Relaxed structures from a DFT study of these cases:
- an O vacancy near the interface of amorphous HfO2 on amorphous InGaZn4O7
- an O vacancy with added N near the interface of amorphous HfO2 on amorphous InGaZn4O7

They can include metastable forms and reference structures, such as a clean host or a free molecule. Learned potentials proposed many of the starting structures, and made any amorphous part.

A periodic cell (Ga11Hf40In11NO156Zn44, net moment 1 μB), relaxed in HSE06:
263
Lattice="11 0 0 0 11 0 0 0 26.5684" pbc="T T T"
O 4.385 8.629 0.104
O 2.957 6.49 0.641
O 10.951 7.109 0.556
N 9.723 9.572 0.815
In 1.478 2.53 0.85
O 6.752 8.983 0.908
Zn 7.333 7.128 1.086
Zn 0.19 10.797 1.077
O 6.174 5.559 1.309
Zn 5.902 1.813 1.419
Zn 2.868 8.392 1.398
O 5.162 0 1.511
O 1.308 4.495 1.464
O 1.895 9.993 1.524
In 7.986 10.527 1.59
Zn 4.417 6.023 1.946
O 10.877 1.63 2.028
Zn 3.337 0.098 2.186
Zn 10.212 7.796 2.206
O 7.791 1.461 2.309
O 2.627 1.894 2.487
Zn 5.537 9.185 2.484
O 5.377 3.259 2.578
O 8.886 4.131 2.704
Zn 6.907 4.377 2.699
Ga 9.296 2.368 2.765
O 8.437 7.242 2.775
O 4.251 7.829 2.836
Zn 1.484 5.178 3.218
O 3.458 5.458 3.624
O 7.049 9.964 3.578
Zn 0.982 1.873 3.725
In 3.736 3.235 3.746
O 0.113 6.503 3.666
O 10.275 9.154 3.886
O 3.995 10.581 4.03
In 9.018 5.696 4.147
Zn 5.79 0.24 4.4
O 1.73 3.552 4.45
Zn 8.213 8.662 4.399
O 9.957 1.874 4.502
Ga 3.682 7.117 4.528
O 7.064 4.892 4.628
O 2.204 8.347 4.609
Zn 10.142 10.932 4.704
Ga 0.413 7.95 4.782
O 5.014 2.089 5.042
O 1.274 0.306 5.1
Ga 2.738 10.041 5.184
Zn 6.36 3.376 5.508
O 8.272 7.196 5.665
O 5.053 7.412 5.698
Zn 1.024 4.676 5.942
O 10.022 4.955 5.87
Zn 9.56 3.051 6.101
Zn 6.511 6.154 6.101
O 8.91 10.435 6.11
O 2.307 6.059 6.376
O 6.018 10.866 6.389
O 0.056 7.942 6.571
Ga 1.184 1.342 6.658
O 7.764 2.431 6.745
Zn 4.67 1.315 6.774
Zn 5.356 9.002 6.771
Ga 7.691 0.519 6.947
O 0.447 2.978 6.937
O 5.351 4.525 6.908
O 3.315 9.534 6.892
In 9.453 6.573 7.327
O 2.851 1.143 7.414
Zn 10.174 9.572 7.366
Zn 3.689 5.292 7.509
Zn 1.955 7.615 7.599
O 0.135 0.277 7.73
O 7.622 5.544 7.994
In 6.575 3.674 8.438
O 6.34 8.354 8.372
O 5.244 2.031 8.508
Ga 2.666 10.457 8.476
Zn 0.642 3.893 8.732
O 10.67 5.576 8.737
O 7.71 0.266 8.754
O 9.391 8.394 8.752
O 1.475 9.072 8.85
O 2.606 4.142 8.932
O 3.507 6.893 8.887
Zn 3.324 2.353 9.221
Ga 0.257 0.921 9.457
Zn 4.634 8.361 9.489
Zn 5.747 0.542 9.617
In 6.737 6.47 9.624
O 4.197 10.257 9.607
O 2.055 0.767 9.84
O 10.694 2.589 9.822
In 7.705 9.35 9.807
O 5.361 4.901 10.046
In 10.937 8.941 10.29
Zn 8.262 1.361 10.435
O 7.37 3.129 10.406
O 10.128 10.871 10.395
In 3.314 5.509 10.472
Ga 10.273 5.929 10.469
O 8.428 6.124 10.884
O 6.067 7.996 10.874
O 4.08 2.092 11.05
O 0.514 7.133 11.075
O 6.91 10.989 11.092
Zn 5.575 3.351 11.374
O 8.933 8.869 11.489
In 3.335 10.987 11.541
Zn 8.424 4.275 11.639
O 10.423 4.562 11.715
Zn 10.764 2.633 11.78
O 1.602 9.815 11.938
O 2.303 4.611 12.091
O 3.711 6.924 12.074
Zn 2.053 7.964 12.172
Zn 9.422 10.621 12.244
O 9.08 1.603 12.296
Zn 2.75 2.679 12.406
Zn 8.301 7.394 12.554
Ga 5.164 7.957 12.587
O 4.716 9.747 12.59
Zn 6.374 10.792 12.944
O 1.023 1.842 12.975
Zn 0.549 5.46 13.081
O 5.144 4.02 13.174
O 6.543 7.036 13.429
O 3.722 0.946 13.461
O 8.178 4.106 13.561
Zn 3.479 5.112 13.637
Zn 1.048 10.869 13.696
O 6.539 1.625 13.783
O 1.392 7.129 13.782
Ga 8.267 2.278 13.864
O 9.553 6.664 13.886
O 10.203 9.978 13.881
Zn 6.489 5.092 13.983
Zn 10.745 8.128 14.342
O 7.171 9.599 14.285
O 2.953 3.205 14.406
O 10.925 4.272 14.64
Zn 4.074 10.27 14.614
Hf 4.805 2.243 14.682
O 4.515 8.211 14.724
O 2.184 9.732 14.9
Hf 1.132 2.696 14.986
O 9.3 1.533 15.185
Hf 9.278 5.266 15.357
O 3.099 5.764 15.449
Hf 2.576 7.722 15.428
Hf 8.742 10.334 15.379
Hf 6.509 7.853 15.531
O 0.973 0.863 15.597
O 7.268 5.902 15.617
O 4.77 0.698 16.021
O 5.098 3.776 16.04
O 8.473 8.353 16.112
O 8.192 3.768 16.235
O 0.645 7.951 16.163
O 7.535 0.468 16.551
O 10.249 10.002 16.622
O 1.822 3.318 16.808
Hf 1.306 10.283 16.868
O 5.387 6.577 17.015
O 5.872 9.11 17.008
Hf 3.38 4.631 17.127
O 9.82 6.035 17.136
Hf 8.727 2.075 17.227
O 2.901 8.772 17.195
Hf 6.593 4.717 17.376
Hf 10.096 8.044 17.468
Hf 5.846 0.076 17.669
O 1.935 0.706 18.077
O 10.243 3.513 18.056
Hf 4.477 7.93 18.188
O 10.146 1.037 18.297
O 7.238 2.861 18.33
O 2.98 6.227 18.318
Hf 0.9 2.308 18.515
O 4.88 4.262 18.497
O 0.321 9.402 18.645
O 7.677 5.805 18.742
O 8.747 8.666 18.918
O 7.491 0.288 19.01
O 4.732 9.881 18.967
O 5.084 1.486 19.209
O 2.317 3.8 19.206
Hf 9.545 5.093 19.189
O 0.312 6.87 19.339
Hf 9.357 10.606 19.568
O 5.637 7.428 19.834
Hf 4.181 3.224 20.087
Hf 1.85 5.678 20.079
Hf 7.2 1.979 20.318
Hf 7.661 7.69 20.298
O 8.648 3.624 20.375
Hf 1.064 8.762 20.367
O 0.624 1.994 20.518
O 2.757 7.568 20.62
O 2.391 10.304 20.568
Hf 4.348 10.967 20.555
O 10.941 4.673 20.724
O 8.977 1.115 20.847
O 8.985 6.399 20.921
O 5.892 3.409 21.103
O 10.873 10.333 21.052
O 3.324 1.66 21.179
O 3.566 4.985 21.185
O 8.347 9.51 21.283
O 6.151 0.514 21.428
Hf 10.006 2.728 21.571
Hf 4.689 7.385 21.667
Hf 1.574 0.707 21.838
O 4.708 9.442 21.892
O 10.956 7.982 22.064
O 6.705 7.984 22.158
O 1.406 5.94 22.305
Hf 10.227 5.886 22.45
O 5.737 5.883 22.641
O 7.848 2.53 22.661
Hf 6.585 10.04 22.719
Hf 9.874 9.858 22.841
O 10.839 1.157 22.94
O 1.736 3.263 22.973
Hf 6.541 4.066 22.961
O 1.633 9.727 23.011
Hf 2.958 4.682 23.134
O 10.3 3.942 23.189
O 8.272 5.487 23.419
O 3.562 7.286 23.356
Hf 1.536 7.713 23.454
O 4.621 3.482 23.623
O 8.277 10.88 23.558
O 2.347 1 23.785
O 8.833 8.259 23.773
Hf 7.108 7.072 24.086
O 5.731 0.595 24.228
Hf 0.545 2.465 24.49
O 10.974 6.706 24.471
O 6.059 8.891 24.498
Hf 7.756 1.506 24.648
O 10.771 9.665 24.725
Hf 4.057 1.888 24.851
Zn 9.141 4.136 24.879
O 2.471 5.677 24.855
O 7.181 3.577 24.955
Hf 1.836 10.436 25
O 9.543 2.103 25.095
O 5.596 6.123 25.248
O 2.134 8.411 25.278
Hf 3.911 7.17 25.454
O 2.402 2.911 25.598
Hf 9.852 8.075 25.62
O 3.666 0.027 25.74
O 10.995 4.107 25.734
O 8.191 6.984 25.898
O 0.83 0.89 26.055
Hf 5.565 10.191 26.059
O 7.281 0.403 26.316
Zn 5.912 4.409 26.251
O 5.112 2.611 26.364
Hf 1.103 5.64 26.387

A periodic cell (Ga11Hf40In11NO156Zn44, net moment 1 μB), relaxed in HSE06:
263
Lattice="11 0 0 0 11 0 0 0 26.5684" pbc="T T T"
O 2.989 6.505 0.61
O 10.982 7.146 0.55
N 9.574 9.636 0.789
In 1.333 2.541 0.918
O 6.821 9.037 0.932
O 2.081 9.993 1.046
Zn 7.355 7.155 1.103
O 6.171 5.607 1.278
Zn 3 8.376 1.37
O 5.248 0.035 1.537
Zn 5.801 1.917 1.462
O 1.349 4.543 1.461
In 7.914 10.649 1.739
Zn 4.389 5.932 1.956
Zn 3.337 0.12 2.081
O 10.741 1.859 2.088
Zn 10.077 8.089 2.125
O 7.667 1.594 2.373
O 2.565 1.86 2.489
O 5.215 3.42 2.528
Zn 5.565 9.196 2.509
O 8.788 4.242 2.71
Zn 6.823 4.447 2.732
Ga 9.199 2.49 2.837
O 8.399 7.328 2.801
O 4.284 7.827 2.798
Zn 1.406 5.228 3.225
O 3.385 5.506 3.636
O 7.016 10.011 3.637
Zn 0.877 1.892 3.709
O 0.056 6.52 3.697
In 3.626 3.245 3.752
O 10.251 9.205 3.923
O 3.931 10.577 3.947
In 8.978 5.782 4.145
Zn 5.701 0.281 4.394
O 1.647 3.571 4.44
Ga 3.659 7.164 4.494
Zn 8.206 8.738 4.493
O 9.831 1.906 4.563
O 7.002 4.933 4.648
O 2.173 8.378 4.567
Zn 10.099 10.98 4.716
Ga 0.379 7.966 4.776
O 4.951 2.121 5.019
O 1.231 0.349 5.091
Ga 2.694 10.08 5.154
Zn 6.292 3.416 5.52
O 8.216 7.232 5.699
O 5.007 7.448 5.685
Zn 0.942 4.698 5.94
O 9.948 4.982 5.88
Zn 9.486 3.091 6.138
Zn 6.46 6.187 6.119
O 8.848 10.431 6.106
O 2.224 6.052 6.424
O 5.962 10.9 6.375
O 0.015 7.961 6.568
Ga 1.137 1.374 6.657
Zn 4.62 1.347 6.772
O 7.69 2.451 6.767
Zn 5.308 9.031 6.775
Ga 7.637 0.534 6.942
O 0.389 3.002 6.948
O 5.303 4.544 6.928
O 3.3 9.614 6.854
In 9.413 6.585 7.336
O 2.803 1.191 7.416
Zn 10.133 9.585 7.359
Zn 3.635 5.294 7.516
Zn 1.857 7.567 7.648
O 0.095 0.289 7.721
O 7.591 5.543 8.005
In 6.544 3.673 8.443
O 6.303 8.359 8.36
O 5.208 2.036 8.51
Ga 2.642 10.469 8.459
O 7.675 0.265 8.747
Zn 0.617 3.903 8.74
O 10.66 5.599 8.734
O 9.36 8.406 8.753
O 1.452 9.079 8.835
O 3.474 6.891 8.899
O 2.577 4.144 8.957
Zn 3.29 2.353 9.227
Ga 0.234 0.924 9.452
Zn 4.607 8.357 9.488
Zn 5.726 0.545 9.611
In 6.715 6.468 9.633
O 4.174 10.257 9.594
O 2.031 0.759 9.835
O 10.675 2.59 9.829
In 7.673 9.351 9.809
O 5.351 4.894 10.065
In 10.913 8.949 10.28
Zn 8.256 1.344 10.443
O 7.356 3.11 10.406
O 10.107 10.879 10.399
In 3.309 5.503 10.484
Ga 10.264 5.931 10.471
O 8.418 6.114 10.88
O 6.059 8.004 10.868
O 4.063 2.079 11.051
O 0.502 7.144 11.064
O 6.889 10.99 11.091
Zn 5.565 3.329 11.376
O 8.923 8.877 11.488
In 3.334 10.979 11.537
Zn 8.425 4.255 11.62
O 10.424 4.553 11.703
Zn 10.759 2.618 11.789
O 1.599 9.814 11.936
O 2.309 4.599 12.108
O 3.707 6.937 12.055
Zn 2.042 7.96 12.154
O 9.079 1.581 12.31
Zn 9.432 10.608 12.27
Zn 2.742 2.659 12.417
Zn 8.306 7.389 12.535
Ga 5.159 7.955 12.594
O 4.725 9.75 12.592
O 1.019 1.823 12.983
Zn 6.393 10.781 12.954
Zn 0.57 5.427 13.069
O 5.139 3.998 13.182
O 6.557 7.03 13.41
O 3.727 0.942 13.464
O 8.177 4.08 13.542
Zn 3.471 5.072 13.666
Zn 1.058 10.849 13.7
O 6.545 1.611 13.8
O 9.563 6.64 13.846
O 1.407 7.1 13.764
Ga 8.276 2.253 13.883
Zn 6.489 5.087 13.948
O 10.219 9.949 13.907
Zn 10.752 8.087 14.337
O 7.203 9.593 14.297
O 2.947 3.183 14.42
O 10.936 4.234 14.616
Zn 4.084 10.261 14.602
Hf 4.809 2.232 14.687
O 4.542 8.186 14.696
O 2.204 9.711 14.883
Hf 1.129 2.659 15.005
O 9.333 1.522 15.198
Hf 9.269 5.224 15.289
Hf 2.605 7.701 15.391
Hf 8.784 10.284 15.423
O 3.109 5.742 15.472
Hf 6.552 7.84 15.515
O 0.975 0.819 15.605
O 7.263 5.873 15.585
O 4.781 0.683 16.02
O 5.095 3.758 16.062
O 0.672 7.929 16.138
O 8.507 8.31 16.104
O 8.186 3.736 16.212
O 7.568 0.446 16.564
O 10.265 9.954 16.718
O 1.841 3.277 16.823
Hf 1.33 10.226 16.87
O 9.797 5.973 17.05
O 5.424 6.574 17.009
O 5.901 9.105 16.994
O 2.952 8.746 17.148
Hf 8.759 2.068 17.225
Hf 3.387 4.609 17.151
Hf 6.614 4.717 17.361
Hf 10.182 7.937 17.503
Hf 5.861 0.065 17.656
O 1.952 0.659 18.075
O 10.274 3.47 18.052
Hf 4.512 7.934 18.158
O 10.172 1.012 18.315
O 7.279 2.877 18.336
O 2.999 6.227 18.343
Hf 0.931 2.257 18.531
O 4.911 4.274 18.509
O 7.717 5.83 18.729
O 0.499 9.223 18.652
O 8.802 8.633 18.91
O 7.483 0.299 19.018
O 4.762 9.879 18.974
O 0.194 6.601 19.149
O 5.094 1.501 19.211
O 2.347 3.791 19.203
Hf 9.603 5.077 19.153
Hf 9.329 10.59 19.55
O 5.645 7.403 19.816
Hf 1.838 5.673 20.049
Hf 4.211 3.237 20.099
Hf 7.693 7.619 20.239
Hf 7.241 2.013 20.313
O 8.683 3.622 20.405
Hf 1.173 8.919 20.482
O 0.713 1.985 20.551
O 2.462 10.431 20.574
Hf 4.428 10.998 20.57
O 2.726 7.562 20.667
O 8.993 1.127 20.837
O 10.969 4.628 20.758
O 8.993 6.346 20.915
O 10.833 10.385 20.977
O 5.929 3.439 21.107
O 3.574 4.979 21.178
O 3.441 1.685 21.295
O 8.375 9.506 21.27
O 6.219 0.527 21.438
Hf 10.069 2.704 21.554
Hf 4.729 7.389 21.647
O 4.776 9.435 21.882
Hf 1.675 0.751 21.968
O 10.934 7.894 21.985
O 6.765 7.951 22.118
O 1.423 5.888 22.322
Hf 10.249 5.857 22.424
O 5.766 5.895 22.61
Hf 6.717 10 22.643
O 7.843 2.528 22.676
O 1.451 9.646 22.728
Hf 9.991 9.863 22.81
O 10.875 1.156 22.949
O 1.857 3.131 23.016
Hf 6.567 4.105 22.952
Hf 2.981 4.672 23.118
O 10.343 3.87 23.231
O 3.583 7.245 23.333
O 8.325 5.497 23.418
Hf 1.566 7.731 23.376
O 8.36 10.891 23.532
O 4.675 3.521 23.655
O 8.917 8.279 23.759
O 2.324 0.817 23.976
Hf 7.17 7.101 24.072
O 5.784 0.624 24.248
Hf 0.593 2.429 24.511
O 0.023 6.723 24.452
O 6.208 8.942 24.455
Hf 7.677 1.527 24.552
O 10.822 9.766 24.798
Hf 4.032 1.927 24.865
Zn 9.186 4.157 24.893
O 2.512 5.608 24.867
O 7.282 3.603 24.962
O 9.549 1.901 25.187
O 5.654 6.139 25.198
O 2.168 8.402 25.194
Hf 3.936 7.13 25.418
Hf 9.904 8.067 25.597
Hf 1.956 10.399 25.585
O 2.394 2.866 25.669
O 10.982 4.081 25.755
O 3.822 0.132 25.869
O 8.227 7.025 25.9
Hf 5.688 10.212 26.039
O 0.746 0.963 26.129
Zn 9.921 0.22 26.172
Zn 5.976 4.441 26.237
O 7.425 0.392 26.292
O 5.175 2.65 26.328
Hf 1.115 5.654 26.389
O 4.481 8.633 26.553

A periodic cell (Ga11Hf40In11NO156Zn44, charge -1), relaxed in HSE06:
263
Lattice="11 0 0 0 11 0 0 0 26.5684" pbc="T T T"
O 4.389 8.627 0.093
O 10.954 7.027 0.515
O 2.969 6.488 0.632
N 9.74 9.463 0.815
In 1.476 2.481 0.858
O 6.759 8.993 0.88
Zn 0.154 10.73 1.028
Zn 7.347 7.133 1.089
O 6.179 5.558 1.304
Zn 5.934 1.793 1.403
Zn 2.86 8.396 1.367
O 5.144 -0.001 1.499
O 1.346 4.454 1.477
O 1.899 9.995 1.519
In 8.08 10.512 1.485
Zn 4.42 6.028 1.929
O 10.883 1.601 2.022
Zn 10.114 8.016 2.123
Zn 3.336 0.08 2.199
O 7.811 1.423 2.269
O 2.632 1.877 2.498
Zn 5.574 9.207 2.463
O 5.394 3.236 2.575
Ga 9.299 2.343 2.744
O 8.887 4.105 2.691
Zn 6.913 4.375 2.692
O 8.422 7.213 2.79
O 4.275 7.848 2.804
Zn 1.484 5.179 3.22
O 3.467 5.471 3.623
O 7.063 9.96 3.574
Zn 0.984 1.854 3.725
In 3.741 3.229 3.73
O 0.118 6.472 3.7
O 10.256 9.142 3.99
O 4.001 10.567 4.042
In 9.052 5.686 4.115
Zn 5.804 0.217 4.401
Zn 8.2 8.618 4.36
O 9.948 1.864 4.493
O 1.739 3.537 4.453
Ga 3.716 7.154 4.475
O 7.078 4.878 4.62
O 2.21 8.329 4.635
Zn 10.111 10.928 4.71
Ga 0.411 7.919 4.796
O 5.011 2.082 5.044
O 1.285 0.308 5.108
Ga 2.736 10.034 5.191
Zn 6.348 3.377 5.499
O 8.258 7.184 5.677
O 5.047 7.414 5.693
Zn 0.995 4.644 5.934
O 9.999 4.929 5.873
Zn 9.54 3.032 6.087
Zn 6.513 6.153 6.068
O 8.926 10.487 6.17
O 6.018 10.865 6.4
O 2.245 6.001 6.459
O 0.052 7.915 6.598
Ga 1.189 1.326 6.668
Zn 4.659 1.302 6.772
O 7.748 2.438 6.763
Zn 5.35 9.002 6.774
O 0.417 2.944 6.945
O 5.36 4.535 6.909
O 3.331 9.571 6.9
Ga 7.674 0.531 6.975
In 9.445 6.548 7.32
O 2.851 1.165 7.446
Zn 10.162 9.551 7.363
Zn 3.686 5.268 7.506
Zn 1.889 7.535 7.657
O 0.211 0.21 7.761
O 7.635 5.523 8.023
In 6.583 3.663 8.432
O 6.334 8.347 8.379
O 5.252 2.025 8.508
Ga 2.649 10.439 8.483
Zn 0.642 3.882 8.724
O 10.676 5.572 8.744
O 7.697 0.265 8.78
O 9.385 8.387 8.768
O 3.515 6.868 8.904
O 1.506 9.019 8.896
O 2.602 4.118 8.95
Zn 3.325 2.332 9.22
Ga 0.262 0.904 9.471
Zn 4.621 8.351 9.487
Zn 5.735 0.535 9.628
In 6.728 6.459 9.626
O 4.193 10.246 9.615
O 10.695 2.573 9.819
In 7.695 9.34 9.814
O 2.055 0.741 9.867
O 5.363 4.885 10.056
In 10.93 8.926 10.295
O 7.37 3.117 10.415
O 10.129 10.859 10.409
Zn 8.249 1.349 10.453
In 3.318 5.485 10.476
Ga 10.26 5.916 10.472
O 8.418 6.116 10.896
O 6.053 7.979 10.88
O 4.084 2.076 11.053
O 0.492 7.119 11.102
O 6.896 10.977 11.108
Zn 5.576 3.336 11.374
O 8.918 8.861 11.499
In 3.331 10.966 11.545
Zn 8.413 4.266 11.646
O 10.411 4.546 11.717
Zn 10.756 2.621 11.776
O 1.599 9.793 11.953
O 2.291 4.594 12.088
O 3.706 6.894 12.099
Zn 2.048 7.942 12.182
O 9.075 1.59 12.307
Zn 9.414 10.608 12.253
Zn 2.747 2.663 12.398
Zn 8.295 7.383 12.563
Ga 5.159 7.938 12.593
O 4.709 9.726 12.6
O 1.02 1.825 12.963
Zn 6.365 10.778 12.956
Zn 0.54 5.451 13.08
O 5.139 4.007 13.174
O 6.538 7.022 13.439
O 3.721 0.927 13.462
O 8.169 4.094 13.567
Zn 3.474 5.108 13.624
Zn 1.046 10.845 13.694
O 6.537 1.615 13.79
O 1.388 7.113 13.796
Ga 8.266 2.267 13.879
O 9.549 6.65 13.892
O 10.198 9.96 13.887
Zn 6.479 5.078 13.994
O 7.168 9.588 14.291
O 2.945 3.189 14.399
Zn 10.742 8.112 14.354
O 10.917 4.256 14.633
Zn 4.068 10.254 14.621
Hf 4.799 2.233 14.68
O 4.511 8.198 14.736
O 2.182 9.708 14.901
Hf 1.122 2.677 14.972
O 9.308 1.525 15.195
Hf 9.272 5.248 15.359
O 3.102 5.747 15.438
Hf 2.576 7.703 15.445
Hf 8.742 10.32 15.385
Hf 6.505 7.844 15.544
O 0.976 0.84 15.577
O 7.265 5.89 15.623
O 4.762 0.691 16.023
O 5.095 3.764 16.036
O 8.472 8.342 16.116
O 8.184 3.751 16.234
O 0.646 7.939 16.174
O 7.526 0.466 16.537
O 10.249 9.989 16.626
O 1.809 3.304 16.79
Hf 1.306 10.275 16.867
O 5.388 6.583 17.02
O 5.869 9.11 17.01
Hf 3.372 4.612 17.116
O 9.818 6.024 17.129
Hf 8.715 2.064 17.244
O 2.9 8.779 17.201
Hf 6.593 4.716 17.384
Hf 10.1 8.031 17.483
Hf 5.846 0.076 17.667
O 1.936 0.71 18.057
O 10.236 3.508 18.055
Hf 4.468 7.926 18.201
O 10.156 1.032 18.288
O 7.237 2.879 18.343
O 2.964 6.223 18.274
Hf 0.898 2.309 18.505
O 4.875 4.266 18.488
O 7.681 5.806 18.738
O 0.319 9.403 18.652
O 8.74 8.675 18.91
O 7.512 0.323 18.991
O 4.745 9.88 18.969
O 5.079 1.488 19.196
O 2.32 3.804 19.176
Hf 9.552 5.099 19.191
O 0.295 6.868 19.308
Hf 9.365 10.607 19.569
O 5.644 7.428 19.83
Hf 4.178 3.231 20.082
Hf 1.848 5.684 20.056
Hf 7.209 1.994 20.336
Hf 7.663 7.696 20.302
O 8.657 3.636 20.378
Hf 1.081 8.775 20.369
O 0.642 2.001 20.508
O 2.787 7.581 20.54
O 2.395 10.323 20.521
Hf 4.352 10.979 20.546
O 10.961 4.671 20.707
O 8.992 1.126 20.844
O 8.995 6.409 20.916
O 5.887 3.426 21.091
O 10.884 10.349 21.051
O 3.328 1.669 21.177
O 3.554 4.99 21.152
O 8.35 9.517 21.266
O 6.159 0.515 21.411
Hf 10.03 2.739 21.56
Hf 4.685 7.409 21.662
Hf 1.583 0.699 21.832
O 4.701 9.46 21.889
O 10.948 8.015 22.043
O 6.702 8 22.153
O 1.408 5.986 22.268
Hf 10.233 5.898 22.464
O 7.818 2.537 22.637
O 5.712 5.895 22.614
Hf 6.569 10.054 22.731
Hf 9.851 9.856 22.829
O 10.852 1.173 22.926
O 1.74 3.319 22.999
Hf 6.538 4.095 22.954
O 1.734 9.736 22.962
Hf 2.97 4.736 23.12
O 10.288 3.953 23.177
O 3.532 7.271 23.329
O 8.254 5.504 23.399
Hf 1.492 7.74 23.474
O 8.271 10.9 23.545
O 4.618 3.509 23.62
O 2.35 1.032 23.767
O 8.801 8.307 23.798
Hf 7.12 7.093 24.099
O 5.719 0.6 24.193
O 10.941 6.696 24.413
Hf 0.552 2.468 24.488
O 6.029 8.896 24.487
Hf 7.742 1.527 24.63
O 10.862 9.581 24.62
Hf 4.057 1.913 24.844
O 7.189 3.599 24.941
Zn 9.146 4.148 24.881
O 2.462 5.686 24.852
Hf 1.858 10.446 24.966
O 9.536 2.1 25.066
O 5.594 6.124 25.23
O 2.165 8.428 25.273
Hf 3.907 7.175 25.438
O 2.401 2.904 25.619
O 3.669 0.045 25.724
O 10.982 4.083 25.736
Hf 9.849 8.118 25.686
O 8.193 6.977 25.893
O 0.821 0.871 26.017
Hf 5.554 10.198 26.059
Zn 5.917 4.419 26.246
O 7.242 0.442 26.294
O 5.127 2.619 26.351
Hf 1.111 5.596 26.405
